Relaxed structures from a DFT study of the N vacancy at the threading edge (a-type) dislocation in AlN (P63mc)

They can include metastable forms and reference structures, such as a clean host or a free molecule. Learned potentials proposed many of the starting structures, and made any amorphous part.

The defect in the dipole's cell (Al340N339, charge -2, net moment 1 μB), relaxed in r2SCAN:
679
Lattice="26.4386 0 -0.0002 1.6211 26.9622 -0.0001 0 0 9.9566" pbc="T T T"
Al 24.269 21.613 0.029
N 8.996 9.061 1.826
N 22.221 16.302 1.843
N 25.115 16.408 1.846
N 21.016 19.097 1.841
N 22.18 0.132 1.902
N 18.908 0.168 1.901
N 25.499 0.263 1.902
N 2.385 0.44 1.899
N 15.577 0.375 1.897
N 5.697 0.612 1.9
N 12.259 0.582 1.899
N 8.978 0.682 1.901
N 20.566 2.81 1.898
N 23.798 2.824 1.899
N 0.638 2.941 1.9
N 17.324 2.894 1.899
N 3.956 3.115 1.901
N 14.018 3.083 1.901
N 7.315 3.319 1.904
N 10.663 3.308 1.903
N 19.013 5.517 1.896
N 22.185 5.478 1.894
N 25.37 5.522 1.896
N 2.16 5.65 1.901
N 15.81 5.636 1.901
N 5.46 5.867 1.91
N 12.525 5.858 1.909
N 8.995 6.253 1.937
N 20.666 8.194 1.885
N 23.726 8.188 1.885
N 17.628 8.289 1.887
N 26.779 8.276 1.886
N 3.344 8.459 1.883
N 14.64 8.465 1.885
N 6.222 8.749 1.861
N 11.768 8.747 1.862
N 22.202 10.896 1.873
N 25.185 10.944 1.874
N 19.226 10.97 1.877
N 1.698 11.113 1.877
N 16.286 11.143 1.881
N 4.602 11.364 1.875
N 13.386 11.375 1.877
N 7.498 11.615 1.862
N 10.492 11.617 1.863
N 20.737 13.643 1.864
N 23.682 13.61 1.855
N 17.819 13.824 1.875
N 26.61 13.768 1.867
N 3.076 14.015 1.875
N 14.911 14.041 1.879
N 6.002 14.227 1.873
N 11.987 14.237 1.875
N 8.995 14.303 1.873
N 19.34 16.484 1.857
N 1.556 16.671 1.863
N 16.436 16.717 1.876
N 4.493 16.869 1.875
N 13.492 16.892 1.879
N 7.486 16.974 1.878
N 10.499 16.981 1.88
N 26.295 19.297 1.863
N 18.07 19.375 1.868
N 2.879 19.501 1.876
N 15.074 19.545 1.88
N 5.923 19.626 1.882
N 12.042 19.647 1.884
N 8.985 19.676 1.884
N 24.297 21.822 1.898
N 20.014 21.93 1.862
N 16.832 22.144 1.885
N 27.502 22.055 1.886
N 4.241 22.222 1.89
N 7.401 22.319 1.89
N 10.548 22.339 1.89
N 13.689 22.278 1.888
N 22.135 24.365 1.905
N 25.565 24.54 1.901
N 18.729 24.633 1.891
N 2.458 24.737 1.896
N 15.428 24.844 1.893
N 5.734 24.898 1.895
N 8.97 24.985 1.896
N 12.189 24.967 1.895
Al 23.697 15.394 2.444
Al 19.461 18.265 2.449
Al 25.922 21.074 2.445
Al 22.181 1.937 2.476
Al 18.937 1.977 2.475
Al 25.458 2.05 2.479
Al 2.327 2.224 2.481
Al 15.638 2.167 2.477
Al 5.662 2.409 2.48
Al 12.307 2.382 2.478
Al 8.985 2.491 2.479
Al 20.591 4.607 2.479
Al 23.784 4.62 2.48
Al 0.571 4.729 2.482
Al 17.39 4.693 2.48
Al 3.845 4.897 2.486
Al 14.13 4.872 2.483
Al 7.208 5.104 2.505
Al 10.773 5.096 2.504
Al 19.117 7.315 2.482
Al 22.195 7.276 2.481
Al 25.28 7.318 2.482
Al 1.91 7.44 2.486
Al 16.067 7.432 2.486
Al 4.912 7.63 2.49
Al 13.075 7.623 2.489
Al 7.739 7.935 2.497
Al 10.249 7.931 2.496
Al 20.696 9.99 2.478
Al 23.708 9.984 2.477
Al 17.706 10.089 2.481
Al 26.709 10.074 2.479
Al 3.229 10.258 2.481
Al 14.759 10.268 2.482
Al 6.13 10.524 2.479
Al 11.859 10.524 2.48
Al 8.995 10.758 2.478
Al 22.206 12.685 2.469
Al 25.185 12.736 2.469
Al 19.237 12.764 2.474
Al 1.686 12.914 2.474
Al 16.306 12.945 2.478
Al 4.596 13.155 2.478
Al 13.393 13.166 2.48
Al 7.512 13.366 2.482
Al 10.476 13.368 2.483
Al 20.748 15.43 2.46
Al 17.832 15.623 2.473
Al 26.612 15.571 2.458
Al 3.07 15.815 2.474
Al 14.918 15.839 2.477
Al 6.008 16.004 2.48
Al 11.975 16.014 2.482
Al 8.991 16.074 2.482
Al 22.451 18.084 2.469
Al 24.895 18.223 2.469
Al 1.42 18.469 2.453
Al 16.525 18.515 2.47
Al 4.424 18.656 2.474
Al 13.533 18.679 2.477
Al 7.461 18.756 2.479
Al 10.505 18.763 2.48
Al 21.31 20.771 2.535
Al 18.339 21.153 2.462
Al 2.682 21.28 2.469
Al 15.224 21.33 2.472
Al 5.837 21.409 2.475
Al 12.102 21.434 2.476
Al 8.975 21.461 2.477
Al 23.939 23.524 2.457
Al 20.359 23.696 2.458
Al 27.275 23.819 2.467
Al 17.027 23.923 2.467
Al 4.125 24.001 2.473
Al 7.365 24.106 2.475
Al 10.572 24.128 2.475
Al 13.78 24.066 2.472
Al 22.169 26.201 2.469
Al 25.488 26.316 2.474
Al 18.822 26.421 2.47
Al 2.377 26.514 2.477
Al 15.5 26.633 2.472
Al 5.69 26.685 2.476
Al 8.967 26.78 2.476
Al 12.22 26.764 2.475
N 7.708 7.844 4.349
N 10.281 7.841 4.348
N 8.996 10.727 4.335
N 23.701 15.347 4.323
N 20.718 15.386 4.338
N 26.642 15.527 4.342
N 19.367 18.228 4.321
N 1.506 18.443 4.34
N 21.304 20.784 4.335
N 26.048 21.074 4.347
N 18.931 2.005 4.388
N 22.183 1.967 4.389
N 25.461 2.083 4.388
N 15.632 2.198 4.388
N 2.333 2.259 4.39
N 5.669 2.44 4.394
N 12.301 2.41 4.393
N 8.986 2.516 4.394
N 20.592 4.622 4.384
N 23.785 4.637 4.384
N 0.57 4.749 4.386
N 17.391 4.708 4.386
N 3.844 4.921 4.391
N 14.132 4.893 4.39
N 7.228 5.139 4.399
N 10.757 5.129 4.397
N 19.12 7.31 4.375
N 22.194 7.274 4.375
N 25.277 7.316 4.374
N 1.898 7.432 4.373
N 16.079 7.421 4.375
N 4.883 7.605 4.368
N 13.105 7.598 4.369
N 20.691 9.973 4.367
N 23.709 9.968 4.366
N 17.698 10.068 4.37
N 26.716 10.055 4.367
N 3.238 10.234 4.368
N 14.751 10.244 4.371
N 6.137 10.492 4.359
N 11.854 10.494 4.361
N 19.218 12.735 4.36
N 22.201 12.658 4.355
N 25.197 12.706 4.355
N 1.708 12.883 4.362
N 16.285 12.916 4.368
N 4.616 13.128 4.365
N 13.376 13.141 4.368
N 7.523 13.343 4.357
N 10.468 13.346 4.358
N 17.803 15.587 4.361
N 3.095 15.784 4.364
N 14.897 15.814 4.368
N 6.025 15.984 4.365
N 11.964 15.995 4.367
N 8.994 16.058 4.365
N 22.26 18.012 4.381
N 25.082 18.156 4.398
N 16.486 18.495 4.363
N 4.46 18.642 4.366
N 7.473 18.748 4.371
N 13.517 18.666 4.37
N 10.504 18.755 4.372
N 18.313 21.157 4.368
N 2.716 21.286 4.376
N 15.213 21.332 4.377
N 5.85 21.416 4.379
N 12.1 21.437 4.378
N 8.98 21.466 4.379
N 23.906 23.596 4.385
N 20.345 23.728 4.379
N 17.02 23.947 4.382
N 27.288 23.868 4.386
N 4.136 24.03 4.385
N 7.372 24.126 4.384
N 10.574 24.144 4.383
N 13.778 24.083 4.383
N 22.163 26.241 4.393
N 25.489 26.359 4.39
N 18.813 26.46 4.385
N 2.386 26.557 4.388
N 5.699 26.718 4.389
N 15.493 26.664 4.386
N 8.972 26.804 4.388
N 12.218 26.787 4.388
Al 5.443 5.875 4.945
Al 12.539 5.864 4.944
Al 8.99 6.309 4.865
Al 8.995 9.002 4.948
Al 22.228 16.273 4.938
Al 25.112 16.391 4.936
Al 20.901 19.086 4.913
Al 26.394 19.307 4.944
Al 20.02 21.925 4.932
Al 22.187 0.145 4.962
Al 18.914 0.183 4.959
Al 25.492 0.278 4.967
Al 15.582 0.397 4.962
Al 2.379 0.464 4.967
Al 5.695 0.632 4.965
Al 12.261 0.601 4.963
Al 8.978 0.698 4.964
Al 20.57 2.82 4.964
Al 23.8 2.838 4.965
Al 17.328 2.91 4.962
Al 0.634 2.96 4.966
Al 3.951 3.138 4.965
Al 14.022 3.104 4.962
Al 7.313 3.342 4.958
Al 10.664 3.332 4.957
Al 19.02 5.522 4.964
Al 22.187 5.485 4.965
Al 25.366 5.532 4.964
Al 15.823 5.643 4.96
Al 2.147 5.661 4.961
Al 20.669 8.191 4.967
Al 23.725 8.187 4.966
Al 17.633 8.28 4.968
Al 26.775 8.273 4.967
Al 3.336 8.448 4.969
Al 14.648 8.449 4.969
Al 6.224 8.715 4.961
Al 11.764 8.712 4.961
Al 22.203 10.89 4.964
Al 25.19 10.938 4.964
Al 19.223 10.958 4.967
Al 1.704 11.101 4.966
Al 16.28 11.124 4.968
Al 4.611 11.345 4.967
Al 13.375 11.353 4.968
Al 7.507 11.588 4.967
Al 10.481 11.589 4.967
Al 20.733 13.63 4.959
Al 23.688 13.605 4.956
Al 17.81 13.803 4.963
Al 26.619 13.76 4.957
Al 3.085 13.999 4.963
Al 14.899 14.02 4.967
Al 6.011 14.21 4.968
Al 11.974 14.218 4.969
Al 8.993 14.289 4.968
Al 19.336 16.465 4.953
Al 1.554 16.662 4.955
Al 16.429 16.698 4.963
Al 4.496 16.857 4.966
Al 13.484 16.876 4.969
Al 7.485 16.966 4.97
Al 10.495 16.971 4.97
Al 18.046 19.359 4.953
Al 2.897 19.495 4.963
Al 15.067 19.535 4.966
Al 5.925 19.623 4.969
Al 12.039 19.642 4.97
Al 8.983 19.673 4.97
Al 24.36 21.785 5.002
Al 16.838 22.148 4.959
Al 27.501 22.072 4.968
Al 4.232 22.231 4.968
Al 7.396 22.327 4.969
Al 10.548 22.345 4.968
Al 13.692 22.283 4.966
Al 22.168 24.375 4.957
Al 25.544 24.538 4.979
Al 18.745 24.654 4.958
Al 2.444 24.758 4.968
Al 5.726 24.915 4.967
Al 15.436 24.86 4.963
Al 8.968 24.998 4.967
Al 12.191 24.98 4.965
Al 23.613 19.066 5.114
N 6.222 8.748 6.839
N 11.767 8.747 6.84
N 8.996 9.06 6.804
N 7.498 11.614 6.841
N 10.492 11.616 6.841
N 20.728 13.623 6.84
N 23.682 13.598 6.835
N 26.614 13.759 6.842
N 22.205 16.223 6.798
N 25.115 16.354 6.802
N 19.323 16.468 6.841
N 1.556 16.672 6.848
N 20.836 19.051 6.768
N 26.426 19.317 6.815
N 18.009 19.376 6.848
N 19.972 21.936 6.826
N 24.431 21.905 6.815
N 22.181 0.135 6.88
N 18.908 0.168 6.879
N 25.503 0.272 6.88
N 2.387 0.443 6.877
N 15.577 0.375 6.876
N 5.698 0.614 6.878
N 12.259 0.583 6.877
N 8.978 0.683 6.88
N 20.566 2.811 6.876
N 23.798 2.825 6.878
N 0.64 2.944 6.878
N 17.324 2.894 6.878
N 3.957 3.116 6.88
N 14.018 3.083 6.879
N 7.315 3.319 6.882
N 10.663 3.309 6.882
N 19.012 5.516 6.874
N 22.185 5.478 6.872
N 25.37 5.522 6.875
N 15.81 5.636 6.88
N 2.161 5.651 6.88
N 5.46 5.867 6.888
N 12.524 5.858 6.888
N 8.995 6.253 6.915
N 20.666 8.191 6.864
N 23.726 8.186 6.863
N 17.627 8.286 6.865
N 26.779 8.275 6.864
N 3.345 8.459 6.862
N 14.64 8.464 6.863
N 22.201 10.89 6.851
N 25.186 10.939 6.851
N 19.223 10.963 6.855
N 1.699 11.11 6.855
N 16.284 11.139 6.859
N 4.602 11.364 6.853
N 13.385 11.374 6.855
N 17.814 13.814 6.852
N 3.076 14.012 6.852
N 14.909 14.039 6.857
N 6.003 14.226 6.852
N 11.986 14.237 6.854
N 8.995 14.302 6.852
N 16.426 16.715 6.854
N 4.497 16.868 6.853
N 13.487 16.891 6.857
N 7.487 16.974 6.857
N 10.498 16.981 6.858
N 2.923 19.505 6.851
N 15.05 19.548 6.856
N 5.938 19.627 6.859
N 12.035 19.649 6.861
N 8.987 19.677 6.862
N 16.817 22.149 6.857
N 27.535 22.067 6.857
N 4.252 22.227 6.864
N 7.404 22.321 6.867
N 10.547 22.34 6.868
N 13.683 22.281 6.865
N 22.138 24.361 6.885
N 18.727 24.634 6.871
N 25.581 24.571 6.888
N 2.464 24.744 6.874
N 15.426 24.846 6.871
N 5.736 24.901 6.873
N 8.97 24.986 6.874
N 12.188 24.968 6.873
N 23.587 19.004 6.994
Al 22.204 12.676 7.448
Al 25.187 12.729 7.448
Al 20.722 15.393 7.449
Al 23.694 15.371 7.442
Al 26.622 15.548 7.448
Al 22.182 17.958 7.386
Al 25.128 18.126 7.375
Al 25.975 21.077 7.438
Al 18.308 21.154 7.445
Al 2.702 21.283 7.448
Al 15.214 21.332 7.449
Al 20.357 23.687 7.441
Al 27.283 23.825 7.448
Al 17.023 23.925 7.444
Al 22.17 26.199 7.448
Al 18.823 26.421 7.449
Al 22.18 1.939 7.455
Al 18.937 1.977 7.454
Al 25.46 2.055 7.459
Al 2.328 2.226 7.459
Al 15.638 2.167 7.455
Al 5.662 2.41 7.458
Al 12.307 2.382 7.456
Al 8.985 2.492 7.457
Al 20.591 4.608 7.458
Al 23.784 4.621 7.458
Al 0.571 4.73 7.461
Al 17.39 4.692 7.458
Al 3.846 4.897 7.464
Al 14.129 4.871 7.462
Al 7.208 5.105 7.484
Al 10.773 5.096 7.482
Al 19.117 7.314 7.461
Al 22.194 7.274 7.459
Al 25.28 7.318 7.461
Al 1.911 7.44 7.465
Al 16.066 7.43 7.464
Al 4.912 7.629 7.468
Al 13.074 7.623 7.467
Al 7.739 7.935 7.475
Al 10.249 7.931 7.475
Al 20.695 9.986 7.457
Al 23.708 9.981 7.456
Al 17.704 10.085 7.46
Al 26.71 10.072 7.458
Al 3.23 10.256 7.46
Al 14.757 10.266 7.46
Al 6.131 10.523 7.458
Al 11.858 10.523 7.458
Al 8.995 10.758 7.457
Al 19.229 12.752 7.454
Al 1.69 12.908 7.454
Al 16.301 12.94 7.457
Al 4.597 13.154 7.456
Al 13.391 13.165 7.458
Al 7.512 13.365 7.461
Al 10.475 13.368 7.461
Al 17.815 15.609 7.451
Al 3.075 15.812 7.451
Al 14.91 15.836 7.456
Al 6.011 16.002 7.459
Al 11.972 16.012 7.46
Al 8.992 16.072 7.461
Al 19.357 18.247 7.461
Al 1.491 18.477 7.459
Al 16.483 18.514 7.453
Al 4.451 18.655 7.457
Al 13.519 18.678 7.457
Al 7.468 18.756 7.459
Al 10.503 18.763 7.459
Al 21.189 20.697 7.466
Al 5.844 21.411 7.453
Al 12.099 21.435 7.453
Al 8.976 21.462 7.455
Al 23.964 23.532 7.465
Al 4.129 24.004 7.451
Al 7.366 24.107 7.453
Al 10.572 24.129 7.453
Al 13.779 24.067 7.45
Al 25.494 26.332 7.462
Al 2.379 26.518 7.456
Al 15.499 26.635 7.451
Al 5.691 26.687 7.454
Al 8.968 26.781 7.454
Al 12.22 26.764 7.453
Al 23.603 19.301 9.137
N 22.24 18.001 9.245
N 25.1 18.13 9.237
N 21.211 20.752 9.241
N 4.883 7.605 9.346
N 13.105 7.598 9.347
N 7.708 7.844 9.327
N 10.28 7.841 9.327
N 20.691 9.973 9.346
N 23.709 9.968 9.344
N 17.699 10.069 9.349
N 26.716 10.056 9.346
N 3.237 10.235 9.347
N 14.752 10.244 9.349
N 6.137 10.493 9.338
N 11.854 10.494 9.339
N 8.995 10.728 9.313
N 19.221 12.737 9.341
N 22.202 12.659 9.333
N 25.196 12.708 9.333
N 1.705 12.884 9.342
N 16.286 12.916 9.347
N 4.615 13.128 9.343
N 13.377 13.141 9.346
N 7.523 13.343 9.335
N 10.468 13.346 9.336
N 20.73 15.392 9.328
N 23.7 15.356 9.317
N 26.631 15.53 9.33
N 17.803 15.585 9.338
N 3.094 15.783 9.339
N 14.898 15.814 9.347
N 6.024 15.984 9.343
N 11.964 15.995 9.345
N 8.994 16.058 9.344
N 19.38 18.23 9.343
N 16.487 18.495 9.346
N 4.457 18.643 9.349
N 26.094 21.072 9.339
N 18.932 2.003 9.367
N 22.183 1.964 9.368
N 25.461 2.08 9.368
N 15.632 2.198 9.366
N 2.333 2.259 9.368
N 5.669 2.44 9.373
N 12.301 2.411 9.371
N 8.986 2.516 9.372
N 20.592 4.621 9.363
N 23.785 4.637 9.363
N 0.569 4.748 9.365
N 17.391 4.708 9.364
N 3.844 4.921 9.369
N 14.132 4.893 9.369
N 7.228 5.139 9.377
N 10.757 5.13 9.376
N 19.121 7.31 9.354
N 22.194 7.274 9.353
N 25.277 7.316 9.353
N 1.898 7.432 9.352
N 16.08 7.421 9.353
N 1.493 18.448 9.35
N 7.473 18.748 9.351
N 13.517 18.666 9.351
N 10.504 18.755 9.351
N 18.289 21.163 9.351
N 2.734 21.289 9.355
N 15.206 21.333 9.355
N 5.856 21.417 9.357
N 12.098 21.437 9.357
N 8.981 21.466 9.357
N 23.899 23.565 9.384
N 20.34 23.72 9.36
N 17.016 23.949 9.36
N 27.295 23.866 9.366
N 4.139 24.031 9.364
N 7.373 24.126 9.363
N 10.574 24.144 9.362
N 13.776 24.084 9.362
N 22.162 26.236 9.371
N 25.487 26.35 9.376
N 18.813 26.458 9.364
N 2.387 26.557 9.368
N 5.699 26.718 9.367
N 15.492 26.665 9.365
N 8.972 26.805 9.367
N 12.218 26.787 9.366
Al 8.99 6.309 9.844
Al 22.187 0.139 9.94
Al 18.915 0.181 9.936
Al 25.489 0.272 9.946
Al 15.582 0.396 9.94
Al 2.379 0.464 9.946
Al 5.695 0.633 9.944
Al 12.261 0.602 9.941
Al 8.978 0.698 9.942
Al 20.57 2.819 9.942
Al 23.799 2.837 9.943
Al 17.328 2.909 9.941
Al 0.633 2.958 9.944
Al 3.951 3.138 9.943
Al 14.022 3.104 9.94
Al 7.313 3.343 9.936
Al 10.664 3.332 9.935
Al 19.02 5.522 9.942
Al 22.187 5.484 9.943
Al 25.366 5.531 9.943
Al 15.824 5.643 9.938
Al 2.147 5.661 9.94
Al 5.443 5.875 9.924
Al 12.54 5.864 9.922
Al 20.669 8.191 9.945
Al 23.725 8.188 9.945
Al 17.634 8.28 9.947
Al 26.774 8.274 9.946
Al 3.335 8.448 9.948
Al 14.649 8.449 9.948
Al 6.224 8.715 9.94
Al 11.764 8.712 9.94
Al 8.995 9.003 9.926
Al 22.203 10.891 9.943
Al 25.189 10.94 9.943
Al 19.224 10.96 9.946
Al 1.703 11.103 9.945
Al 16.28 11.124 9.947
Al 4.61 11.345 9.945
Al 13.376 11.353 9.947
Al 7.507 11.588 9.945
Al 10.481 11.589 9.946
Al 20.738 13.636 9.942
Al 23.688 13.611 9.936
Al 17.811 13.803 9.944
Al 26.615 13.765 9.94
Al 3.084 13.999 9.942
Al 14.9 14.021 9.946
Al 6.01 14.21 9.947
Al 11.974 14.218 9.948
Al 8.993 14.288 9.947
Al 22.241 16.313 9.935
Al 25.1 16.43 9.928
Al 19.337 16.46 9.936
Al 1.551 16.659 9.934
Al 16.431 16.697 9.943
Al 4.493 16.857 9.946
Al 13.485 16.876 9.948
Al 7.484 16.965 9.949
Al 10.494 16.971 9.949
Al 20.959 19.086 9.927
Al 26.326 19.297 9.934
Al 18.053 19.365 9.936
Al 2.889 19.5 9.947
Al 15.068 19.536 9.947
Al 5.923 19.624 9.949
Al 12.039 19.643 9.95
Al 8.983 19.674 9.95
Al 20.009 21.914 9.907
Al 27.513 22.068 9.945
Al 4.239 22.233 9.948
Al 16.827 22.152 9.942
Al 7.398 22.327 9.948
Al 10.547 22.345 9.947
Al 13.689 22.283 9.945
Al 22.173 24.363 9.929
Al 25.532 24.507 9.945
Al 18.744 24.651 9.934
Al 2.444 24.757 9.945
Al 5.728 24.916 9.946
Al 15.434 24.862 9.941
Al 8.968 24.999 9.945
Al 12.19 24.981 9.944
